Relaxed structures: amorphous SiO2/HfO2 with an oxide layer of 50% Ga and 50% Ge

Each slab has the added oxide between SiO2 below and HfO2 above. Learned potentials melted, quenched and relaxed it. DFT then relaxed only its middle, for up to 12 steps.

A slab (Ga4Ge4Hf24O110Si24), relaxed in r2SCAN:
166
Lattice="10.5 0 0 0 10.5 0 0 0 29" pbc="T T F"
O 8.751 1.072 5.332
O 0.899 1.515 5.448
O 9.747 3.645 5.539
O 7.981 8.925 5.609
O 6.188 0.344 5.809
O 9.071 6.394 5.815
O 3.649 1.097 5.863
Si 9.928 2.061 5.919
Si 7.746 10.481 6.049
O 7.373 4.471 6.188
Si 8.949 4.845 6.321
Si 2.13 1.106 6.447
Si 8.864 7.868 6.49
O 10.311 8.581 6.57
Si 5.07 1.144 6.662
O 5.533 2.681 6.828
O 1.906 10.106 7.023
Si 6.373 3.944 7.338
O 9.815 1.931 7.548
O 2.064 2.247 7.58
O 8.029 0.079 7.654
O 5.334 5.141 7.679
Si 0.784 9.171 7.707
O 9.45 4.824 7.878
O 8.181 7.773 7.975
O 4.922 0.519 8.162
O 1.421 7.861 8.392
Si 9.256 0.728 8.487
O 7.304 3.575 8.632
O 10.433 10.126 8.719
O 3.167 4.187 8.829
Si 4.35 5.271 8.948
Si 2.384 2.801 9.043
O 3.718 6.763 9.027
Si 8.382 4.76 9.144
Si 7.747 7.989 9.484
Si 2.174 7.159 9.617
O 6.572 9.149 9.56
Si 5.536 10.497 9.587
O 7.585 6.231 9.82
O 8.768 1.241 9.928
O 3.557 2.089 9.938
O 1.109 2.805 10.005
O 5.137 4.312 10.135
O 6.006 1.442 10.211
O 1.213 5.97 10.207
O 9.392 4.429 10.337
O 9.022 8.391 10.373
O 4.314 9.907 10.452
Si 4.939 2.69 10.616
O 2.312 8.257 10.77
Si 0.035 5.323 11.146
Si 3.431 9.127 11.525
Si 8.877 1.19 11.555
Si 0.993 2.703 11.628
O 10.403 1.573 11.91
Ga 7.78 6.135 11.985
O 9.64 6.338 11.997
O 0.681 4.21 12.138
Ge 8.996 8.651 12.149
O 4.956 2.648 12.197
O 8.438 10.292 12.163
O 7.147 4.558 12.325
O 4.33 8.053 12.328
O 7.993 2.217 12.398
O 2.288 2.238 12.463
O 2.683 10.124 12.534
O 7.517 7.801 12.58
O 0.007 8.714 13.023
Si 7.642 3.435 13.348
Si 2.41 0.938 13.406
O 5.693 6.224 13.812
Ga 4.73 2.67 13.954
Ge 4.749 7.723 13.962
O 1.087 0.74 14.309
O 8.764 4.012 14.415
O 3.674 1.157 14.451
O 6.505 3.086 14.51
O 0.756 6.434 14.615
O 3.95 4.124 14.673
Ge 0.34 8.159 14.662
O 4.917 9.173 14.876
Si 4.745 5.461 14.972
O 3.731 6.744 15.126
O 1.816 8.88 15.299
O 0.856 3.078 15.398
Hf 0.036 4.883 15.488
O 9.388 8.377 15.601
Si 0.7 1.502 15.697
Ga 7.461 4.465 15.864
Hf 3.402 9.845 15.969
O 5.839 5.375 16.207
O 8.852 5.749 16.165
O 9.755 1.076 16.279
O 1.891 0.913 16.747
O 7.833 3.457 17.34
Hf 8.798 7.473 17.287
O 0.758 5.297 17.416
O 7 8.472 17.392
O 3.554 8.304 17.481
O 4.352 0.149 17.574
O 0.311 8 17.781
Hf 8.916 1.811 17.947
O 3.709 2.603 17.943
O 3.773 5.722 17.853
O 7.106 0.829 17.951
Hf 5.539 6.888 17.983
O 0.421 2.566 18.077
O 7.35 6.12 18.101
Hf 2.04 6.899 18.066
Ga 5.383 1.61 18.303
Ge 2.079 1.914 18.346
Hf 7.149 9.621 19.107
O 5.749 3.242 19.16
Hf 7.475 4.477 19.244
O 8.848 8.458 19.234
Hf 3.796 9.531 19.235
Hf 0.295 4.305 19.279
Hf 3.905 4.266 19.259
Hf 0.187 9.316 19.341
O 5.47 8.38 19.41
O 9.29 0.403 19.465
O 2.043 0.47 19.459
O 9.01 3.15 19.534
O 2.064 8.4 19.553
O 2.12 3.23 19.664
O 9.242 5.645 19.715
O 1.96 5.743 19.716
O 5.513 5.689 19.712
O 5.428 0.423 19.794
O 3.815 4.544 21.36
O 7.316 4.546 21.358
O 0.323 4.552 21.363
O 0.315 9.801 21.358
O 3.817 9.796 21.356
O 7.321 9.795 21.356
O 0.318 1.829 21.549
O 3.818 1.822 21.552
O 7.32 1.822 21.552
O 0.32 7.077 21.552
O 3.818 7.071 21.554
O 7.32 7.072 21.553
Hf 2.066 0.711 21.838
Hf 5.568 0.709 21.84
Hf 9.07 0.71 21.841
Hf 2.068 5.959 21.847
Hf 5.568 5.958 21.843
Hf 9.07 5.96 21.842
Hf 0.319 3.295 22.944
Hf 3.817 3.294 22.943
Hf 7.319 3.293 22.941
Hf 0.319 8.547 22.942
Hf 3.819 8.545 22.94
Hf 7.32 8.545 22.941
O 2.068 4.588 23.323
O 5.567 4.587 23.316
O 9.066 4.587 23.313
O 2.067 9.839 23.311
O 5.568 9.837 23.312
O 9.067 9.838 23.316
O 2.066 2.145 23.367
O 5.569 2.145 23.366
O 9.07 2.146 23.369
O 2.068 7.399 23.37
O 5.569 7.396 23.367
O 9.07 7.396 23.369

A slab (Ga4Ge4Hf24O110Si24), relaxed in r2SCAN:
166
Lattice="10.5 0 0 0 10.5 0 0 0 29" pbc="T T F"
O 8.5 3.417 5.005
O 6.526 1.433 5.523
Si 7.221 2.867 5.924
O 3.839 0.305 6.093
O 5.876 3.805 6.137
Si 9.366 3.855 6.394
Si 5.399 0.698 6.489
O 9.153 5.465 6.547
O 0.466 3.497 6.614
O 6.089 9.77 6.757
O 1.533 9.385 6.944
Si 2.679 0.043 7.241
O 3.312 3.668 7.238
O 8.234 2.994 7.277
O 7.688 7.738 7.335
Si 4.943 3.433 7.448
O 1.906 1.447 7.473
Si 1.785 3.06 7.539
O 5.182 1.82 7.68
Si 8.811 6.591 7.668
O 10.291 7.312 7.86
Si 6.584 8.789 7.925
Si 1.046 8.331 8.123
O 5.242 8.067 8.547
O 5.672 4.279 8.628
O 2.461 7.602 8.566
O 3.459 9.999 8.587
O 8.081 5.749 8.865
O 1.367 3.552 9.036
O 7.314 9.8 8.973
Si 3.756 8.474 9.118
O 0.505 9.265 9.337
Si 6.749 5.049 9.614
Si 7.893 9.747 10.477
Si 1.477 3.109 10.577
O 5.608 5.833 10.572
O 8.86 8.442 10.593
O 0.575 1.781 10.692
O 7.595 4.212 10.732
O 3.848 8.604 10.704
Si 10.472 8.573 10.736
O 8.732 0.596 10.848
O 2.912 6.035 10.966
O 2.987 2.675 11.054
O 0.536 7.101 11.079
O 0.908 4.392 11.387
Si 10.181 0.784 11.559
O 5.684 2.824 11.584
O 6.717 9.576 11.551
Si 4.384 5.825 11.663
Si 1.454 5.897 11.694
O 0.241 9.776 11.799
Si 4.167 2.94 12.132
Si 6.941 3.74 12.129
Si 3.797 8.498 12.308
O 4.06 4.5 12.568
O 4.528 7.076 12.694
O 2.302 8.661 12.818
O 10.184 1.451 13.032
O 7.917 2.819 13.043
O 6.536 4.964 13.119
O 4.659 9.626 13.07
Si 6.264 9.709 13.088
O 1.565 5.986 13.305
O 4.128 1.949 13.405
O 6.606 0.657 13.685
O 6.957 8.589 13.998
Si 7.365 1.93 14.264
Ga 1.869 9.329 14.413
O 1.946 0.673 14.632
Ge 10.182 0.901 14.647
Ga 6.114 5.255 14.837
Ge 0.74 5.851 14.827
Si 4.625 2.069 14.949
O 10.359 4.334 14.906
O 10.069 7.098 14.924
O 6.124 2.802 14.996
O 10.486 9.715 14.969
O 8.559 1.392 15.215
O 3.392 3.006 15.55
O 7.332 6.395 15.569
Ge 6.79 8.053 15.672
O 2.299 8.188 15.69
O 0.382 2.118 15.788
O 4.603 0.764 15.9
Ge 2.212 1.8 15.939
O 4.705 5.518 15.968
Ga 3.649 7.081 16.136
Ga 9.848 8.355 16.137
O 1.786 5.632 16.191
O 5.136 8.411 16.205
Si 10.012 3.536 16.258
O 8.129 8.953 16.465
O 8.512 3.822 16.671
O 2.381 1.348 17.587
O 0.275 3.568 17.72
Hf 4.911 10.347 17.727
O 6.673 1.087 17.817
O 3.28 6.62 17.936
O 10.387 8.786 17.866
O 9.982 6.084 18.017
O 10.009 0.879 18.072
O 6.389 3.856 18.13
O 6.501 6.378 18.062
O 3.102 3.998 18.163
Hf 8.112 5.146 18.239
Hf 1.456 5.261 18.203
O 3.091 9.4 18.165
O 6.457 9.185 18.287
Hf 8.201 10.375 18.34
Hf 4.82 5.154 18.374
Hf 1.25 10.312 18.488
O 4.602 1.306 19.208
Hf 6.437 2.375 19.448
Hf 10.073 2.434 19.541
Hf 2.986 2.555 19.56
Hf 10.046 7.547 19.569
Hf 6.494 7.698 19.629
Hf 3.162 7.87 19.595
O 1.398 6.617 19.695
O 8.237 1.349 19.79
O 8.483 3.867 19.808
O 8.273 6.576 19.821
O 1.324 1.287 19.878
O 4.783 6.504 19.906
O 8.462 9.101 19.927
O 1.244 3.858 19.993
O 4.771 3.75 20.051
O 4.793 9.049 20.09
O 1.274 9.074 20.055
O 3.06 2.668 21.681
O 6.557 2.672 21.684
O 10.063 2.676 21.679
O 3.062 7.92 21.672
O 6.562 7.924 21.676
O 10.061 7.926 21.68
O 3.061 5.194 21.868
O 6.563 5.199 21.871
O 10.06 5.203 21.878
O 3.063 10.447 21.875
O 6.564 10.451 21.869
O 10.063 10.452 21.866
Hf 1.308 4.084 22.163
Hf 4.811 4.079 22.162
Hf 8.312 4.086 22.165
Hf 1.312 9.334 22.158
Hf 4.813 9.333 22.159
Hf 8.313 9.335 22.159
Hf 3.062 1.417 23.265
Hf 6.563 1.417 23.265
Hf 10.063 1.419 23.261
Hf 3.063 6.667 23.256
Hf 6.563 6.67 23.259
Hf 10.062 6.673 23.265
O 1.308 2.711 23.637
O 4.808 2.712 23.641
O 8.314 2.711 23.635
O 1.314 7.963 23.631
O 4.811 7.962 23.63
O 8.311 7.964 23.633
O 1.311 0.269 23.687
O 4.815 0.27 23.686
O 8.313 0.269 23.687
O 1.314 5.522 23.689
O 4.812 5.521 23.682
O 8.31 5.522 23.693

A slab (Ga4Ge4Hf24O110Si24), relaxed in r2SCAN:
166
Lattice="10.5 0 0 0 10.5 0 0 0 29" pbc="T T F"
O 8.848 3.365 5.339
O 1.021 2.878 5.359
O 9.662 0.844 5.49
O 3.728 3.622 5.525
O 1.872 5.429 5.546
O 8.934 8.699 5.486
O 8.555 5.945 5.569
O 5.6 1.878 5.827
O 6.349 4.383 5.821
Si 10.038 2.383 5.879
Si 2.183 3.877 5.955
Si 7.954 4.515 6.085
O 3.03 7.819 6.173
Si 8.817 10.15 6.221
Si 5.149 3.364 6.273
Si 9.135 7.288 6.288
O 4.617 9.996 6.342
O 7.244 10.468 6.338
Si 1.817 6.752 6.501
O 0.26 7.228 6.466
Si 5.798 0.552 6.718
Si 4.233 8.568 7.008
O 5.679 7.827 7.203
O 10.024 2.492 7.507
O 2.139 3.711 7.575
O 8.223 7.359 7.647
O 8.171 4.303 7.701
O 9.385 9.998 7.723
O 4.959 3.397 7.901
O 2.187 6.271 8.012
O 5.723 0.973 8.3
Si 9.48 3.697 8.449
Si 6.803 7.678 8.372
O 3.749 8.803 8.522
O 1.15 9.013 8.52
O 0.044 4.913 8.551
Si 1.66 4.864 8.608
Si 10.202 9.527 9.004
Si 5.291 2.33 9.092
O 6.265 6.497 9.355
Si 2.454 8.814 9.449
O 7.073 8.941 9.416
O 9.298 3.146 9.938
O 9.512 8.338 9.894
O 10.356 0.287 10.011
O 6.499 2.913 10.011
O 2.183 4.58 10.085
O 4.068 2.058 10.159
O 2.292 7.513 10.394
O 2.622 10.049 10.478
Si 8.111 8.665 10.687
Si 6.09 6.569 10.978
O 4.662 7.178 11.42
Si 9.508 3.202 11.537
Si 6.516 3.523 11.524
O 6.066 5.063 11.521
O 7.383 7.453 11.493
Si 10.005 0.236 11.598
Si 1.865 4.49 11.668
O 8.6 9.869 11.698
Si 3.904 2.162 11.79
Si 3.092 7.239 11.784
O 0.269 4.191 11.911
O 9.847 1.742 12.123
O 8.027 3.537 12.128
Si 2.408 10.032 12.079
O 2.775 3.257 12.197
O 5.393 2.606 12.327
O 2.411 5.869 12.362
O 0.817 10.176 12.401
O 3.37 0.789 12.554
O 2.866 8.588 12.703
O 5.939 7.204 14.156
O 6.125 4.335 14.271
O 7.498 1.455 14.399
O 8.609 5.669 14.664
Ge 6.87 5.887 14.755
Ge 6.595 2.822 15.007
O 7.608 9.192 15.254
O 9.817 0.595 15.532
O 4.462 9.309 15.527
Ge 8.107 0.279 15.605
O 5.197 2.045 15.64
O 2.511 6.575 15.722
Ga 6.068 8.329 15.703
Hf 3.69 0.855 15.944
O 2.391 2.445 15.868
O 0.289 3.92 15.899
Ga 9.168 4.733 16.095
Ga 2.971 8.302 16.051
O 2.069 9.981 16.226
O 7.713 3.435 16.251
Hf 0.438 1.93 16.415
Hf 2.267 4.77 16.469
O 6.673 6.444 16.455
O 7.488 0.593 17.298
O 3.769 4.795 17.703
O 6.048 8.552 17.805
O 3.826 0.696 17.856
O 9.522 2.284 17.856
O 8.894 5.133 17.904
O 1.175 5.36 18.002
O 3.285 8.198 17.988
O 1.25 1.33 18.132
O 0.803 8.326 18.143
O 8.442 8.411 18.216
Hf 7.624 3.076 18.303
Hf 7.29 6.594 18.394
Hf 1.983 9.994 18.409
Ge 7.29 9.827 18.569
O 6.434 4.666 18.699
Ga 1.907 6.893 18.773
O 6.194 2.074 19.064
Hf 4.588 4.907 19.503
Hf 4.684 8.398 19.506
Hf 4.568 1.318 19.647
Hf 10.176 4.965 19.638
Hf 9.908 8.443 19.637
Hf 10.302 1.664 19.668
O 5.784 6.766 19.725
O 5.884 10.067 19.726
O 0.555 10.177 19.871
O 8.507 10.246 19.913
O 3.712 3.129 20.038
O 8.656 3.206 20.045
O 0.749 3.325 19.98
O 3.311 6.585 19.996
O 8.577 6.591 20.046
O 0.58 6.726 20.105
O 3.29 10.039 20.053
O 4.484 1.408 21.727
O 9.731 1.405 21.707
O 4.482 4.906 21.726
O 9.732 4.9 21.711
O 4.485 8.402 21.725
O 9.732 8.406 21.709
O 1.956 1.404 21.914
O 7.203 1.401 21.911
O 1.958 4.9 21.917
O 7.203 4.903 21.904
O 1.959 8.405 21.916
O 7.204 8.401 21.901
Hf 3.074 3.152 22.212
Hf 8.321 3.152 22.189
Hf 3.075 6.653 22.209
Hf 8.322 6.652 22.189
Hf 3.072 10.155 22.209
Hf 8.32 10.152 22.188
Hf 0.479 1.402 23.297
Hf 5.739 1.4 23.308
Hf 0.484 4.899 23.299
Hf 5.739 4.902 23.306
Hf 0.483 8.403 23.297
Hf 5.741 8.399 23.304
O 1.631 3.149 23.733
O 4.445 3.156 23.686
O 6.887 3.153 23.722
O 9.689 3.151 23.664
O 1.63 6.652 23.726
O 4.444 6.653 23.685
O 6.888 6.652 23.72
O 9.69 6.653 23.663
O 6.887 10.146 23.722
O 1.629 10.152 23.73
O 4.443 10.155 23.681
O 9.688 10.157 23.663

A slab (Ga4Ge4Hf24O110Si24), relaxed in r2SCAN:
166
Lattice="10.5 0 0 0 10.5 0 0 0 29" pbc="T T F"
O 0.058 4.29 5.275
O 0.013 8.662 5.267
O 8.322 10.027 5.346
O 9.067 2.102 5.384
O 1.52 6.485 5.518
O 8.272 7.332 5.541
O 2.605 4.09 5.64
O 2.578 8.879 5.607
O 6.614 1.457 5.665
O 8.034 4.657 5.737
Si 9.26 3.594 5.944
Si 9.034 8.709 5.917
Si 8.101 0.973 6.02
Si 1.323 4.971 6.015
Si 1.286 8.006 5.995
O 4.821 10.1 6.03
O 4.25 2.17 6.124
O 4.728 7.453 6.161
Si 5.319 1.043 6.52
O 4.949 4.838 6.463
Si 8.076 6.075 6.544
Si 3.943 8.838 6.457
Si 3.852 3.66 6.553
Si 5.199 6.271 7.167
O 6.773 6.34 7.428
O 9.126 8.83 7.541
O 8.233 0.871 7.643
O 9.481 3.463 7.561
O 1.112 4.947 7.643
O 9.29 6.03 7.626
O 1.049 8.034 7.608
O 3.565 8.89 8.036
O 5.707 0.946 8.111
O 3.523 3.583 8.113
Si 10.117 4.784 8.265
Si 10.39 8.672 8.544
O 4.507 6.543 8.615
Si 7.152 0.854 8.862
O 1.491 1.993 8.889
O 0.267 10.144 9.024
Si 3.879 7.9 9.239
Si 2.688 3.024 9.381
O 7.584 2.323 9.62
Si 0.747 0.916 9.846
O 9.716 4.326 9.773
O 10.107 7.684 9.802
O 7.282 10.22 9.99
O 2.507 7.702 10.058
O 2.105 4.279 10.247
O 4.928 8.647 10.193
Si 8.943 2.927 10.278
O 9.972 1.699 10.447
O 3.535 2.21 10.5
O 1.758 0.399 10.989
Si 9.902 7.752 11.423
Si 7.552 9.909 11.605
Si 3.007 1.204 11.687
Si 2.27 7.7 11.658
O 8.748 8.824 11.68
Si 4.772 9.218 11.702
O 8.713 3.502 11.832
Si 2.178 4.638 11.832
O 4.282 0.235 11.857
O 9.591 6.236 11.977
O 2.083 6.198 12.091
O 0.819 8.341 12.054
O 6.271 9.13 12.269
O 7.751 0.791 12.356
O 3.645 4.21 12.408
O 3.591 8.309 12.37
O 0.748 4.133 12.498
Si 9.713 4.712 12.569
O 2.453 1.763 13.083
Ga 8.432 2.093 13.377
O 10.079 1.731 13.895
Ge 4.317 4.548 14.011
O 9.065 4.518 14.006
O 9.628 8.88 14.294
O 5.855 5.36 14.379
O 7.158 2.725 14.618
O 3.12 5.672 14.552
Hf 1.258 2.054 14.716
O 2.76 8.812 14.845
O 5.103 0.279 14.873
O 4.189 3.066 14.875
Ga 0.857 9.006 14.878
Ga 7.53 4.645 14.952
Ga 5.584 1.979 15.31
O 8.053 6.519 15.408
Ge 8.621 8.21 15.517
O 1.075 0.177 15.608
O 0.757 3.716 15.608
Ge 4.098 9.655 15.677
O 0.918 7.4 15.816
O 6.993 8.697 15.865
Hf 2.851 6.867 15.965
O 4.597 8.001 16.187
Hf 6.283 6.855 16.445
O 7.03 4.76 16.855
O 2.156 2.066 17.076
O 9.448 8.519 17.108
O 5.449 2.384 17.188
O 4.604 5.467 17.238
O 3.619 10.355 17.227
O 1.903 5.707 17.35
O 10.092 1.763 17.382
Hf 0.309 3.743 17.51
O 9.792 5.547 17.594
Hf 1 0.334 17.662
Ge 5.599 4.073 17.786
Hf 0.434 7.19 17.946
O 1.669 8.872 17.992
O 7.543 0.059 18.135
O 7.158 7.178 18.222
Hf 3.677 1.724 18.365
O 8.875 3.521 18.628
O 3.884 7.324 18.804
Hf 8.253 8.873 18.824
Hf 8.682 1.494 18.859
O 4.107 3.615 19.029
Hf 3.047 5.509 19.005
Hf 8.284 5.482 19.008
Hf 3.452 9.187 19.111
O 9.966 10.316 19.204
O 2.066 0.842 19.325
O 1.328 3.933 19.319
O 4.747 0.298 19.426
O 6.43 4.333 19.379
O 9.528 7.349 19.487
O 1.463 6.605 19.728
O 7.327 1.466 20.444
O 9.894 1.911 20.617
O 9.534 5.108 20.721
O 2.262 9.309 20.7
O 7.354 6.25 20.804
O 3.937 5.464 20.92
O 7.526 9.081 20.86
O 4.841 8.838 21.002
Hf 0.73 0.288 21.201
Hf 0.444 3.633 21.166
Hf 5.428 3.946 21.187
Hf 5.87 0.184 21.269
O 4.734 2.024 21.342
Hf 0.336 6.895 21.423
O 10.378 8.864 21.538
O 1.757 2.184 21.693
Hf 6.008 7.368 21.949
Hf 8.428 1.869 22.112
O 7.062 3.364 22.233
O 1.372 5.09 22.172
Hf 8.217 5.177 22.329
Hf 3.216 9.004 22.404
O 5.939 5.44 22.635
O 1.92 7.418 22.631
Hf 8.601 9.148 22.57
O 9.749 0.42 22.722
Hf 3.226 5.677 22.735
O 7.25 0.326 22.777
Hf 3.343 1.774 22.775
O 9.524 3.557 22.755
O 9.3 6.837 22.815
O 2.021 0.066 22.934
O 4.535 0.085 22.895
O 3.674 3.725 23.249
O 4.305 7.39 23.168
O 7.067 8.126 23.342

A slab (Ga4Ge4Hf24O110Si24), relaxed in r2SCAN:
166
Lattice="10.5 0 0 0 10.5 0 0 0 29" pbc="T T F"
O 4.976 3.59 5.339
O 7.311 4.863 5.39
O 5.118 6.359 5.399
O 5.819 0.955 5.54
O 6.064 8.851 5.451
O 8.697 2.614 5.645
O 8.28 0.032 5.672
O 0.345 1.408 5.718
O 3.318 1.573 5.817
Si 5.746 4.946 5.855
Si 4.845 2.131 6.091
O 9.864 5.05 6.148
Si 5.002 7.804 6.129
O 3.46 8.271 6.054
Si 6.719 10.214 6.076
Si 9.296 1.217 6.221
Si 8.514 4.124 6.203
Si 1.825 1.175 6.395
O 1.703 10.051 6.401
O 1.164 7.209 6.606
Si 2.095 8.552 6.881
Si 0.31 5.913 7.18
O 5.679 4.941 7.488
O 5.481 2.404 7.601
O 1.847 2.175 7.683
O 7.958 3.794 7.699
O 5.318 7.782 7.729
O 6.62 9.999 7.713
O 9.252 0.925 7.851
O 1.253 4.799 7.912
Si 6.4 3.652 8.172
O 9.771 6.56 8.205
O 2.117 8.838 8.479
Si 1.799 3.466 8.662
Si 5.643 9.071 8.662
O 8.858 8.914 8.88
O 4.357 10.012 8.98
O 3.349 3.659 9.124
Si 9.146 0.028 9.189
Si 9.399 7.472 9.468
Si 2.86 9.801 9.545
O 2.398 0.815 9.662
O 6.001 3.609 9.746
O 0.866 2.921 9.886
O 0.012 0.255 10.039
O 8.102 0.754 10.2
O 6.201 8.905 10.192
Si 4.472 3.317 10.259
O 8.169 6.758 10.265
O 0.287 7.587 10.288
Si 1.103 1.38 10.442
O 2.458 9.091 10.944
O 2.778 6.576 10.99
O 4.316 1.957 11.122
O 5.523 6.437 11.163
Si 1.616 7.722 11.21
O 4.024 4.348 11.438
Si 7.135 6.563 11.511
Si 4.08 5.934 11.719
Si 8.104 1.044 11.803
Si 6.238 9.21 11.808
O 1.463 1.516 12.006
O 8.174 2.628 12.124
O 6.802 0.164 12.243
Ga 3.033 2.32 12.346
O 7.585 5.246 12.3
O 7.193 7.982 12.361
O 9.366 0.392 12.633
O 4.794 9.133 12.588
O 1.029 7.639 12.688
Si 7.748 3.85 13.143
O 3.942 5.987 13.338
O 6.3 3.308 13.665
O 2.882 3.173 13.879
Si 9.602 0.186 14.215
Ge 4.437 9.06 14.3
O 8.784 4.177 14.36
Ge 3.095 4.801 14.385
Hf 1.091 7.555 14.625
O 0.306 9.673 14.649
O 2.932 8.339 14.698
O 8.19 10.067 14.835
O 1.687 5.666 14.896
O 5.683 7.976 14.988
O 4.656 0.066 15.206
O 9.653 1.474 15.203
Ga 5.959 3.716 15.356
O 9.063 7.159 15.409
O 6.717 5.438 15.563
O 4.312 4.602 15.664
Ga 8.572 5.39 15.728
Hf 7.522 8.433 15.775
Hf 5.192 6.419 16.485
Ga 0.877 9.946 16.52
O 2.236 0.579 16.552
Hf 8.309 1.045 16.639
O 6.937 2.716 16.592
O 1.03 8.086 16.609
Ge 3.926 0.346 16.82
O 7.054 10.055 17.089
O 6.593 7.591 17.348
O 9.793 10.212 17.437
O 4.491 1.781 17.64
O 8.556 5.05 17.635
O 3.537 6.504 17.603
O 4.288 9.432 17.892
O 5.711 5.223 18.044
O 0.686 5.5 18.014
Hf 1.711 7.131 18.253
O 8.549 1.987 18.439
Hf 7.095 3.763 18.415
O 1.553 9.179 18.815
Hf 6.395 9.072 18.872
Hf 9.792 5.397 19.326
O 8.245 8.759 19.257
O 3.166 4.076 19.444
Hf 10.064 9.37 19.372
Hf 4.005 2.306 19.532
Hf 4.279 5.712 19.493
Ge 9.598 2.38 19.831
O 0.079 7.306 19.817
Hf 3.397 9.397 19.768
O 5.573 0.141 19.948
O 2.844 0.744 19.911
O 5.693 3.617 19.948
O 0.334 3.679 19.934
O 2.926 7.275 19.91
O 5.57 7.52 19.946
O 10.434 0.742 19.979
O 8.387 3.891 19.951
O 4.384 2.169 21.635
O 9.635 2.165 21.634
O 4.387 5.662 21.63
O 9.634 5.667 21.63
O 4.384 9.178 21.627
O 9.633 9.177 21.626
O 1.66 2.167 21.833
O 6.91 2.164 21.823
O 1.657 5.664 21.827
O 6.908 5.66 21.83
O 1.657 9.168 21.823
O 6.907 9.163 21.827
Hf 0.541 0.417 22.118
Hf 5.791 0.414 22.116
Hf 0.543 3.914 22.121
Hf 5.792 3.91 22.121
Hf 0.544 7.417 22.114
Hf 5.797 7.412 22.117
Hf 3.128 2.165 23.221
Hf 8.375 2.161 23.216
Hf 3.129 5.664 23.212
Hf 8.38 5.661 23.215
Hf 3.128 9.169 23.211
Hf 8.38 9.166 23.212
O 1.975 0.414 23.645
O 4.417 0.417 23.589
O 7.224 0.414 23.641
O 9.666 0.413 23.591
O 1.979 3.918 23.647
O 4.419 3.916 23.593
O 7.227 3.909 23.645
O 9.667 3.916 23.589
O 1.982 7.417 23.635
O 4.421 7.418 23.582
O 7.232 7.412 23.642
O 9.671 7.418 23.583
